CdHgPbSe3 (P-6)

This crystal was derived from CaHgGeSe3 (P-6; itself a randomly generated crystal) by replacing Ge by Pb, then replacing Ca by Cd.

Method
Structure relaxed by PBE in the program VASP.

Computing times, on virtual CPUs of a shared server
Method | k-points | One run
PBE (VASP) | 6×6×8 | 2.6 min on 1 CPU
One run is the wall time to compute the 6-atom cell from scratch, at fixed geometry with those k-points, plus any analysis of its bands, orbitals and charges, which differs between methods.

A machine-learned potential finds that this structure, once disturbed, distorts and gains at least 225 meV per atom. The density of states is a broadened average over interpolated bands, and can be 20% or more from the value at the Fermi level itself.

Properties
Property | PBE
Formation energy (eV/atom) | −0.107
Volume per atom (Å³) | 28.42
Density of states at E_F (states/eV per atom) | 0.64

It has no band gap in PBE, and the states at the Fermi level are mainly Se p. The machine-learned potential SevenNet-0 has no result, as it relaxes the crystal to another structure.

Structure
The crystal is hexagonal (P-6). Its primitive cell in POSCAR format:
CdHgPbSe3
1.0
7.3147 0 0
-3.6573 6.3347 0
0 0 3.6801
Cd Pb Se Hg
1 1 3 1
Direct
0 0 0.5
0.6667 0.3333 0
0.2613 0.9336 0
0.0664 0.3277 0
0.6723 0.7387 0
0.3333 0.6667 0.5